Relaxed surfaces of TlNi3Se3 (R-3)

Miller indices refer to the conventional cell with roughly a = 6.5 Å, c = 24.5 Å. A slab's termination, or an adsorbate's site, needn't be the most stable one. Unless it was free, the lattice is the bulk crystal's, which may come from another functional.

A (0001) slab with H added as an adsorbate (1 H, 12 Ni, 12 Se and 4 Tl atoms), relaxed in r2SCAN with the first 15 atoms held:
29
Lattice="6.4711 0 0 -3.2355 5.6041 0 0 0 30.6027" pbc="T T F"
Tl 0 0 6.322
Se 1.089 1.901 8.384
Se -2.134 3.71 8.384
Se 1.045 5.597 8.384
Ni 2.13 0.01 9.258
Ni 5.397 1.84 9.258
Ni 2.179 3.754 9.258
Ni 1.071 1.878 10.737
Ni -2.144 3.738 10.737
Ni 1.074 5.592 10.737
Se 2.155 0.013 11.616
Se 5.382 1.859 11.616
Se 2.17 3.731 11.616
Tl 0 0 14.029
Tl 0 3.736 14.074
Se 4.244 0.074 16.401
Se 1.177 1.891 16.401
Se 4.285 3.639 16.401
Ni -0.934 1.838 17.28
Ni 2.11 3.876 17.28
Ni -1.177 5.494 17.28
H 3.236 1.868 18.744
Ni 4.062 0.398 18.805
Ni 1.549 1.887 18.805
Ni 4.096 3.319 18.805
Se -0.762 1.838 19.64
Se 2.025 4.025 19.64
Se -1.263 5.345 19.64
Tl 0 3.736 21.82

A (0001) slab with H added as an adsorbate (1 H, 12 Ni, 12 Se and 4 Tl atoms), relaxed in r2SCAN with the first 15 atoms held:
29
Lattice="6.4711 0 0 -3.2355 5.6041 0 0 0 30.6027" pbc="T T F"
Tl 0 0 6.322
Se 1.089 1.901 8.384
Se -2.134 3.71 8.384
Se 1.045 5.597 8.384
Ni 2.13 0.01 9.258
Ni 5.397 1.84 9.258
Ni 2.179 3.754 9.258
Ni 1.071 1.878 10.737
Ni -2.144 3.738 10.737
Ni 1.074 5.592 10.737
Se 2.155 0.013 11.616
Se 5.382 1.859 11.616
Se 2.17 3.731 11.616
Tl 0 0 14.029
Tl 0 3.736 14.074
Se 4.265 0.006 16.473
Se 4.267 3.707 16.472
Se 1.042 1.874 16.554
Ni 5.367 1.861 17.405
Ni 2.105 3.745 17.392
Ni -1.132 5.584 17.363
Ni 4.265 0.023 18.809
Ni 4.242 3.703 18.808
Ni 1.048 1.875 19.062
Se 2.157 3.849 19.747
Se -1.08 5.483 19.702
Se 5.246 1.865 19.765
H 1.196 1.705 20.488
Tl -0.015 3.686 21.876

A (0001) slab (12 Ni, 12 Se and 4 Tl atoms), relaxed in r2SCAN with the first 15 atoms held:
28
Lattice="6.4711 0 0 -3.2355 5.6041 0 0 0 30.6027" pbc="T T F"
Tl 0 0 6.322
Se 1.089 1.901 8.384
Se -2.134 3.71 8.384
Se 1.045 5.597 8.384
Ni 2.13 0.01 9.258
Ni 5.397 1.84 9.258
Ni 2.179 3.754 9.258
Ni 1.071 1.878 10.737
Ni -2.144 3.738 10.737
Ni 1.074 5.592 10.737
Se 2.155 0.013 11.616
Se 5.382 1.859 11.616
Se 2.17 3.731 11.616
Tl 0 0 14.029
Tl 0 3.736 14.074
Se 4.301 0.006 16.478
Se 1.09 1.876 16.478
Se 4.315 3.722 16.478
Ni -1.069 1.86 17.357
Ni 2.159 3.748 17.357
Ni -1.09 5.6 17.357
Ni 1.079 1.892 18.835
Ni -2.137 3.724 18.835
Ni 1.058 5.593 18.835
Se 2.135 0.02 19.71
Se 5.387 1.839 19.71
Se 2.185 3.746 19.71
Tl 0 3.736 21.777

A (0001) slab with CO added as an adsorbate (1 C, 12 Ni, 1 O, 12 Se and 4 Tl atoms), relaxed in r2SCAN with the first 15 atoms held:
30
Lattice="6.4711 0 0 -3.2355 5.6041 0 0 0 30.6027" pbc="T T F"
Tl 0 0 6.322
Se 1.089 1.901 8.384
Se -2.134 3.71 8.384
Se 1.045 5.597 8.384
Ni 2.13 0.01 9.258
Ni 5.397 1.84 9.258
Ni 2.179 3.754 9.258
Ni 1.071 1.878 10.737
Ni -2.144 3.738 10.737
Ni 1.074 5.592 10.737
Se 2.155 0.013 11.616
Se 5.382 1.859 11.616
Se 2.17 3.731 11.616
Tl 0 0 14.029
Tl 0 3.736 14.074
Se 1.172 1.748 16.429
Se 4.367 3.593 16.464
Se 1.151 5.479 16.513
Ni -0.977 1.757 17.302
Ni 2.229 3.592 17.324
Ni -1.032 5.472 17.298
Ni 1.159 1.735 18.798
Ni 4.387 3.599 18.805
Se 5.46 1.676 19.619
Se 2.188 3.642 19.633
Se -0.943 5.489 19.612
Ni 1.152 5.472 20.626
Tl -2.051 3.607 21.869
C 1.152 5.497 22.367
O 1.157 5.511 23.52

A (0001) slab with CO added as an adsorbate (1 C, 12 Ni, 1 O, 12 Se and 4 Tl atoms), relaxed in r2SCAN with the first 15 atoms held:
30
Lattice="6.4711 0 0 -3.2355 5.6041 0 0 0 30.6027" pbc="T T F"
Tl 0 0 6.322
Se 1.089 1.901 8.384
Se -2.134 3.71 8.384
Se 1.045 5.597 8.384
Ni 2.13 0.01 9.258
Ni 5.397 1.84 9.258
Ni 2.179 3.754 9.258
Ni 1.071 1.878 10.737
Ni -2.144 3.738 10.737
Ni 1.074 5.592 10.737
Se 2.155 0.013 11.616
Se 5.382 1.859 11.616
Se 2.17 3.731 11.616
Tl 0 0 14.029
Tl 0 3.736 14.074
Se 4.301 0.01 16.489
Se 1.089 1.877 16.492
Se 4.316 3.731 16.489
Ni 2.147 0.003 17.375
Ni -1.073 1.865 17.367
Ni 2.159 3.75 17.366
Ni -2.135 3.737 18.848
Ni 1.058 5.592 18.847
Ni 1.074 1.89 18.851
Se 2.138 0.024 19.733
Se 5.377 1.845 19.715
Se 2.186 3.746 19.713
Tl -0.02 3.698 21.824
C 3.498 4.925 22.673
O 6.204 0.286 22.93

A (0001) slab with C added as an adsorbate (1 C, 12 Ni, 12 Se and 4 Tl atoms), relaxed in r2SCAN with the first 15 atoms held:
29
Lattice="6.4711 0 0 -3.2355 5.6041 0 0 0 30.6027" pbc="T T F"
Tl 0 0 6.322
Se 1.089 1.901 8.384
Se -2.134 3.71 8.384
Se 1.045 5.597 8.384
Ni 2.13 0.01 9.258
Ni 5.397 1.84 9.258
Ni 2.179 3.754 9.258
Ni 1.071 1.878 10.737
Ni -2.144 3.738 10.737
Ni 1.074 5.592 10.737
Se 2.155 0.013 11.616
Se 5.382 1.859 11.616
Se 2.17 3.731 11.616
Tl 0 0 14.029
Tl 0 3.736 14.074
Se 4.203 3.706 16.437
Se 4.249 0.048 16.451
Se 1.038 1.835 16.544
Ni 5.343 1.897 17.372
Ni 2.052 3.758 17.35
Ni -1.125 5.522 17.364
Ni 4.312 0.048 18.787
Ni 4.168 3.681 18.778
Ni 0.911 2.027 18.98
Se 2.125 3.863 19.75
Se 5.191 1.896 19.772
Se -1.001 5.339 19.773
C 1.435 1.197 20.512
Tl 0.582 2.648 22.233

A (0001) slab with C added as an adsorbate (1 C, 12 Ni, 12 Se and 4 Tl atoms), relaxed in r2SCAN with the first 15 atoms held:
29
Lattice="6.4711 0 0 -3.2355 5.6041 0 0 0 30.6027" pbc="T T F"
Tl 0 0 6.322
Se 1.089 1.901 8.384
Se -2.134 3.71 8.384
Se 1.045 5.597 8.384
Ni 2.13 0.01 9.258
Ni 5.397 1.84 9.258
Ni 2.179 3.754 9.258
Ni 1.071 1.878 10.737
Ni -2.144 3.738 10.737
Ni 1.074 5.592 10.737
Se 2.155 0.013 11.616
Se 5.382 1.859 11.616
Se 2.17 3.731 11.616
Tl 0 0 14.029
Tl 0 3.736 14.074
Se 1.179 1.704 16.389
Se 4.369 3.579 16.429
Se 1.207 5.463 16.619
Ni -0.926 1.807 17.337
Ni -1.032 5.404 17.306
Ni 2.261 3.496 17.364
Ni 1.26 1.718 18.77
Ni 4.367 3.504 18.818
Ni 3.755 0.887 18.858
Se 2.258 3.824 19.688
Se -0.756 1.722 19.828
Se -1.226 5.402 19.784
C 4.866 0 20.152
Tl 3.744 0.016 22.296

A (0001) slab with C added as an adsorbate (1 C, 12 Ni, 12 Se and 4 Tl atoms), relaxed in r2SCAN with the first 15 atoms held:
29
Lattice="6.4711 0 0 -3.2355 5.6041 0 0 0 30.6027" pbc="T T F"
Tl 0 0 6.322
Se 1.089 1.901 8.384
Se -2.134 3.71 8.384
Se 1.045 5.597 8.384
Ni 2.13 0.01 9.258
Ni 5.397 1.84 9.258
Ni 2.179 3.754 9.258
Ni 1.071 1.878 10.737
Ni -2.144 3.738 10.737
Ni 1.074 5.592 10.737
Se 2.155 0.013 11.616
Se 5.382 1.859 11.616
Se 2.17 3.731 11.616
Tl 0 0 14.029
Tl 0 3.736 14.074
Se 0.798 1.863 16.557
Se -2.021 3.982 16.557
Se 1.223 5.363 16.557
Ni 2.348 0.331 17.452
Ni 5.011 1.868 17.452
Ni 2.348 3.406 17.452
C 3.236 1.868 18.29
Ni 4.111 0.331 19.134
Ni 1.467 1.878 19.134
Ni 4.128 3.395 19.134
Se -0.787 1.855 20.022
Se 2.022 3.995 20.022
Se -1.235 5.358 20.022
Tl 0 3.736 22.262

A (0001) slab with CH3 added as an adsorbate (1 C, 3 H, 12 Ni, 12 Se and 4 Tl atoms), relaxed in r2SCAN with the first 15 atoms held:
32
Lattice="6.4711 0 0 -3.2355 5.6041 0 0 0 30.6027" pbc="T T F"
Tl 0 0 6.322
Se 1.089 1.901 8.384
Se -2.134 3.71 8.384
Se 1.045 5.597 8.384
Ni 2.13 0.01 9.258
Ni 5.397 1.84 9.258
Ni 2.179 3.754 9.258
Ni 1.071 1.878 10.737
Ni -2.144 3.738 10.737
Ni 1.074 5.592 10.737
Se 2.155 0.013 11.616
Se 5.382 1.859 11.616
Se 2.17 3.731 11.616
Tl 0 0 14.029
Tl 0 3.736 14.074
Se 4.237 3.665 16.475
Se 1.028 5.589 16.515
Se 1.009 1.853 16.589
Ni -1.146 5.552 17.292
Ni 5.319 1.834 17.447
Ni 2.099 3.726 17.419
Ni 4.269 3.723 18.832
Ni 4.195 0.001 18.884
Ni 1.049 1.817 18.97
Se 5.296 1.856 19.799
Se 2.135 3.788 19.756
Se -1.149 5.514 19.788
H -1.135 3.971 21.813
C -1.25 5.051 21.772
Tl 0.898 2.414 21.976
H -2.249 5.292 22.132
H -0.468 5.572 22.321

A (0001) slab with CH3 added as an adsorbate (1 C, 3 H, 12 Ni, 12 Se and 4 Tl atoms), relaxed in r2SCAN with the first 15 atoms held:
32
Lattice="6.4711 0 0 -3.2355 5.6041 0 0 0 30.6027" pbc="T T F"
Tl 0 0 6.322
Se 1.089 1.901 8.384
Se -2.134 3.71 8.384
Se 1.045 5.597 8.384
Ni 2.13 0.01 9.258
Ni 5.397 1.84 9.258
Ni 2.179 3.754 9.258
Ni 1.071 1.878 10.737
Ni -2.144 3.738 10.737
Ni 1.074 5.592 10.737
Se 2.155 0.013 11.616
Se 5.382 1.859 11.616
Se 2.17 3.731 11.616
Tl 0 0 14.029
Tl 0 3.736 14.074
Se 4.379 0.169 16.442
Se 1.21 1.999 16.432
Se -2.076 3.847 16.506
Ni 2.25 0.135 17.295
Ni -0.931 1.974 17.311
Ni 2.195 3.903 17.298
Ni 4.389 0.138 18.814
Ni 1.199 1.995 18.805
Se 2.181 0.039 19.61
Se -0.968 2.011 19.611
Se 2.316 3.885 19.616
Ni -2.042 3.772 20.55
H 3.083 2.161 22.007
Tl 0.421 4.242 21.95
C 3.881 2.881 22.211
H 4.687 2.355 22.73
H 3.491 3.667 22.868

A (0001) slab with CH3 added as an adsorbate (1 C, 3 H, 12 Ni, 12 Se and 4 Tl atoms), relaxed in r2SCAN with the first 15 atoms held:
32
Lattice="6.4711 0 0 -3.2355 5.6041 0 0 0 30.6027" pbc="T T F"
Tl 0 0 6.322
Se 1.089 1.901 8.384
Se -2.134 3.71 8.384
Se 1.045 5.597 8.384
Ni 2.13 0.01 9.258
Ni 5.397 1.84 9.258
Ni 2.179 3.754 9.258
Ni 1.071 1.878 10.737
Ni -2.144 3.738 10.737
Ni 1.074 5.592 10.737
Se 2.155 0.013 11.616
Se 5.382 1.859 11.616
Se 2.17 3.731 11.616
Tl 0 0 14.029
Tl 0 3.736 14.074
Se 4.295 0.009 16.485
Se 1.081 1.876 16.515
Se 4.309 3.726 16.489
Ni 5.389 1.858 17.372
Ni 2.156 3.751 17.37
Ni -1.094 5.602 17.382
Ni 4.307 0.014 18.839
Ni 4.295 3.726 18.839
Ni 1.093 1.851 18.863
Se -1.082 1.882 19.728
Se 2.136 3.755 19.728
Se -1.071 5.566 19.72
Tl 0.507 2.856 22.147
H 1.051 0.149 22.899
H 2.603 1.051 22.881
C 1.569 1.05 23.22
H 1.492 1.203 24.295

A (0001) slab with CH3 added as an adsorbate (1 C, 3 H, 12 Ni, 12 Se and 4 Tl atoms), relaxed in r2SCAN with the first 15 atoms held:
32
Lattice="6.4711 0 0 -3.2355 5.6041 0 0 0 30.6027" pbc="T T F"
Tl 0 0 6.322
Se 1.089 1.901 8.384
Se -2.134 3.71 8.384
Se 1.045 5.597 8.384
Ni 2.13 0.01 9.258
Ni 5.397 1.84 9.258
Ni 2.179 3.754 9.258
Ni 1.071 1.878 10.737
Ni -2.144 3.738 10.737
Ni 1.074 5.592 10.737
Se 2.155 0.013 11.616
Se 5.382 1.859 11.616
Se 2.17 3.731 11.616
Tl 0 0 14.029
Tl 0 3.736 14.074
Se -2.161 3.752 16.356
Se 4.306 0.048 16.488
Se 1.108 1.885 16.539
Ni -1.093 1.945 17.37
Ni 2.206 3.79 17.367
Ni -1.104 5.545 17.405
Ni 4.328 0.052 18.812
Ni 1.103 1.905 18.817
Se -1.018 1.818 19.721
Se 2.059 3.792 19.722
Se 2.245 0.137 19.758
Ni -2.147 3.787 20.043
Tl 1.072 1.928 21.937
C -2.167 3.769 21.973
H 4.06 2.764 22.322
H -1.182 4.059 22.345
H 3.553 4.476 22.332

A (0001) slab (12 Ni, 12 Se and 4 Tl atoms), relaxed in r2SCAN with the first 15 atoms held:
28
Lattice="6.4711 0 0 -3.2355 5.6041 0 0 0 30.6027" pbc="T T F"
Tl 0 0 6.322
Se 1.089 1.901 8.384
Se -2.134 3.71 8.384
Se 1.045 5.597 8.384
Ni 2.13 0.01 9.258
Ni 5.397 1.84 9.258
Ni 2.179 3.754 9.258
Ni 1.071 1.878 10.737
Ni -2.144 3.738 10.737
Ni 1.074 5.592 10.737
Se 2.155 0.013 11.616
Se 5.382 1.859 11.616
Se 2.17 3.731 11.616
Tl 0 0 14.029
Tl 0 3.736 14.074
Se 4.249 0.018 16.467
Se 1.035 1.874 16.538
Se 4.25 3.723 16.465
Ni 5.327 1.869 17.375
Ni 2.104 3.772 17.377
Ni -1.138 5.579 17.373
Ni 4.246 0.014 18.839
Ni 4.247 3.731 18.838
Ni 1.035 1.875 18.864
Se 5.316 1.873 19.724
Se 2.105 3.772 19.732
Se -1.131 5.578 19.728
Tl 1.008 1.861 21.877

A (0001) slab with Cl added as an adsorbate (1 Cl, 12 Ni, 12 Se and 4 Tl atoms), relaxed in r2SCAN with the first 15 atoms held:
29
Lattice="6.4711 0 0 -3.2355 5.6041 0 0 0 30.6027" pbc="T T F"
Tl 0 0 6.322
Se 1.089 1.901 8.384
Se -2.134 3.71 8.384
Se 1.045 5.597 8.384
Ni 2.13 0.01 9.258
Ni 5.397 1.84 9.258
Ni 2.179 3.754 9.258
Ni 1.071 1.878 10.737
Ni -2.144 3.738 10.737
Ni 1.074 5.592 10.737
Se 2.155 0.013 11.616
Se 5.382 1.859 11.616
Se 2.17 3.731 11.616
Tl 0 0 14.029
Tl 0 3.736 14.074
Se 4.307 0.005 16.49
Se 1.082 1.855 16.491
Se 4.293 3.716 16.478
Ni 5.393 1.866 17.361
Ni 2.138 3.731 17.365
Ni -1.084 5.582 17.353
Ni 1.077 1.853 18.835
Ni 4.297 3.727 18.824
Ni 1.078 5.596 18.836
Se 5.381 1.865 19.7
Se 2.152 3.731 19.702
Se -1.087 5.581 19.677
Tl 0.348 2.508 22.633
Cl -2.895 5.443 22.698

A (0001) slab with Cl added as an adsorbate (1 Cl, 12 Ni, 12 Se and 4 Tl atoms), relaxed in r2SCAN with the first 15 atoms held:
29
Lattice="6.4711 0 0 -3.2355 5.6041 0 0 0 30.6027" pbc="T T F"
Tl 0 0 6.322
Se 1.089 1.901 8.384
Se -2.134 3.71 8.384
Se 1.045 5.597 8.384
Ni 2.13 0.01 9.258
Ni 5.397 1.84 9.258
Ni 2.179 3.754 9.258
Ni 1.071 1.878 10.737
Ni -2.144 3.738 10.737
Ni 1.074 5.592 10.737
Se 2.155 0.013 11.616
Se 5.382 1.859 11.616
Se 2.17 3.731 11.616
Tl 0 0 14.029
Tl 0 3.736 14.074
Se 4.303 0.026 16.48
Se 1.106 1.864 16.48
Se 4.297 3.714 16.48
Ni -1.051 1.873 17.354
Ni 2.139 3.757 17.354
Ni -1.088 5.578 17.354
Ni 4.308 0.018 18.825
Ni 1.097 1.864 18.825
Ni 4.301 3.722 18.825
Se -1.072 1.868 19.691
Se 2.154 3.741 19.691
Se -1.081 5.599 19.691
Tl 0 3.736 22.381
Cl 3.236 1.868 22.491

A (0001) slab with H added as an adsorbate (1 H, 12 Ni, 12 Se and 4 Tl atoms), relaxed in r2SCAN with the first 15 atoms held:
29
Lattice="6.4711 0 0 -3.2355 5.6041 0 0 0 30.6027" pbc="T T F"
Tl 0 0 6.322
Se 1.089 1.901 8.384
Se -2.134 3.71 8.384
Se 1.045 5.597 8.384
Ni 2.13 0.01 9.258
Ni 5.397 1.84 9.258
Ni 2.179 3.754 9.258
Ni 1.071 1.878 10.737
Ni -2.144 3.738 10.737
Ni 1.074 5.592 10.737
Se 2.155 0.013 11.616
Se 5.382 1.859 11.616
Se 2.17 3.731 11.616
Tl 0 0 14.029
Tl 0 3.736 14.074
Se 4.255 0.08 16.385
Se 1.151 1.867 16.424
Se 4.253 3.659 16.385
Ni -0.973 1.869 17.291
Ni 2.077 3.861 17.285
Ni -1.158 5.48 17.285
H 3.229 1.869 18.739
Ni 4.071 0.362 18.799
Ni 1.567 1.869 18.801
Ni 4.071 3.377 18.798
Se -0.831 1.868 19.645
Se 1.997 4.018 19.655
Se -1.24 5.325 19.656
Tl 1.344 1.87 21.756

A (0001) slab with H added as an adsorbate (1 H, 12 Ni, 12 Se and 4 Tl atoms), relaxed in r2SCAN with the first 15 atoms held:
29
Lattice="6.4711 0 0 -3.2355 5.6041 0 0 0 30.6027" pbc="T T F"
Tl 0 0 6.322
Se 1.089 1.901 8.384
Se -2.134 3.71 8.384
Se 1.045 5.597 8.384
Ni 2.13 0.01 9.258
Ni 5.397 1.84 9.258
Ni 2.179 3.754 9.258
Ni 1.071 1.878 10.737
Ni -2.144 3.738 10.737
Ni 1.074 5.592 10.737
Se 2.155 0.013 11.616
Se 5.382 1.859 11.616
Se 2.17 3.731 11.616
Tl 0 0 14.029
Tl 0 3.736 14.074
Se 1.074 1.84 16.529
Se 4.282 3.684 16.464
Se 1.049 5.585 16.526
Ni 5.369 1.828 17.392
Ni 2.131 3.739 17.404
Ni -1.098 5.542 17.389
Ni 1.084 1.831 18.844
Ni 4.28 3.683 18.81
Ni 1.049 5.586 19.059
Se -1.052 1.925 19.736
Se -1.199 5.53 19.739
Se 2.192 3.646 19.759
H 4.273 0.02 20.493
Tl 1.069 1.819 21.916

A (0001) slab (12 Ni, 12 Se and 4 Tl atoms), relaxed in r2SCAN:
28
Lattice="6.4711 0 0 -3.2355 5.6041 0 0 0 30.6027" pbc="T T F"
Tl 0 0 7.572
Se 1.089 1.901 9.633
Se -2.134 3.71 9.633
Se 1.045 5.597 9.633
Ni 2.13 0.01 10.508
Ni 5.397 1.84 10.508
Ni 2.179 3.754 10.508
Ni 1.071 1.878 11.987
Ni -2.144 3.738 11.987
Ni 1.074 5.592 11.987
Se 2.155 0.013 12.866
Se 5.382 1.859 12.866
Se 2.17 3.731 12.866
Tl 0 0 15.279
Tl 0 3.736 15.324
Se 4.301 0.005 17.737
Se 1.089 1.877 17.737
Se 4.316 3.723 17.737
Ni -1.071 1.858 18.615
Ni 2.162 3.748 18.615
Ni -1.091 5.602 18.615
Ni 1.074 1.896 20.095
Ni -2.13 3.726 20.095
Ni 1.057 5.586 20.095
Se 2.134 0.026 20.969
Se 5.382 1.835 20.969
Se 2.191 3.743 20.969
Tl 0 3.736 23.031

A (0001) slab (12 Ni, 12 Se and 4 Tl atoms), relaxed in r2SCAN with the first 8 atoms held:
28
Lattice="6.4711 0 0 -3.2355 5.6041 0 0 0 28.1814" pbc="T T F"
Ni 1.059 1.878 11.996
Ni -2.139 3.748 11.996
Ni 1.08 5.582 11.996
Se 2.161 0.021 12.875
Se 5.372 1.861 12.875
Se 2.173 3.722 12.875
Tl 0 0 15.306
Tl 0 3.736 15.315
Tl 0 0 7.524
Tl 3.236 1.868 7.537
Se 1.046 1.907 9.631
Se -2.107 3.745 9.631
Se 1.061 5.557 9.631
Ni 2.145 0.043 10.509
Ni 5.361 1.836 10.509
Ni 2.201 3.725 10.509
Se 4.307 0.014 17.732
Se 1.094 1.867 17.732
Se 4.306 3.723 17.732
Ni -1.065 1.869 18.61
Ni 2.15 3.747 18.61
Ni -1.084 5.592 18.61
Ni 4.31 0.01 20.081
Ni 1.09 1.866 20.081
Ni 4.307 3.727 20.081
Se -1.07 1.87 20.937
Se 2.151 3.743 20.937
Se -1.082 5.596 20.937
